Relaxed crystal structures

Co2FeAl (P4/mmm), relaxed in r2SCAN:
{"group": "P4/mmm", "cell": {"a": 2.843, "c": 5.649}, "sites": [["Al", "1a", 0, 0, 0], ["Fe", "1b", 0, 0, 0.5], ["Co", "2h", 0.5, 0.5, 0.259]]}

LiFeCo2 (P4/mmm), relaxed in r2SCAN:
{"group": "P4/mmm", "cell": {"a": 2.922, "c": 5.189}, "sites": [["Li", "1a", 0, 0, 0], ["Fe", "1b", 0, 0, 0.5], ["Co", "2h", 0.5, 0.5, 0.2407]]}

Fe2Co4NiBe (P4/mmm), relaxed in r2SCAN:
{"group": "P4/mmm", "cell": {"a": 3.953, "c": 5.437}, "sites": [["Be", "1a", 0, 0, 0], ["Ni", "1c", 0.5, 0.5, 0], ["Fe", "1b", 0, 0, 0.5], ["Fe", "1d", 0.5, 0.5, 0.5], ["Co", "4i", 0, 0.5, 0.244]]}

Fe3Co2Be (P4/mmm), relaxed in r2SCAN:
{"group": "P4/mmm", "cell": {"a": 2.853, "c": 8.035}, "sites": [["Be", "1a", 0, 0, 0], ["Fe", "2h", 0.5, 0.5, 0.1542], ["Co", "2g", 0, 0, 0.3245], ["Fe", "1d", 0.5, 0.5, 0.5]]}
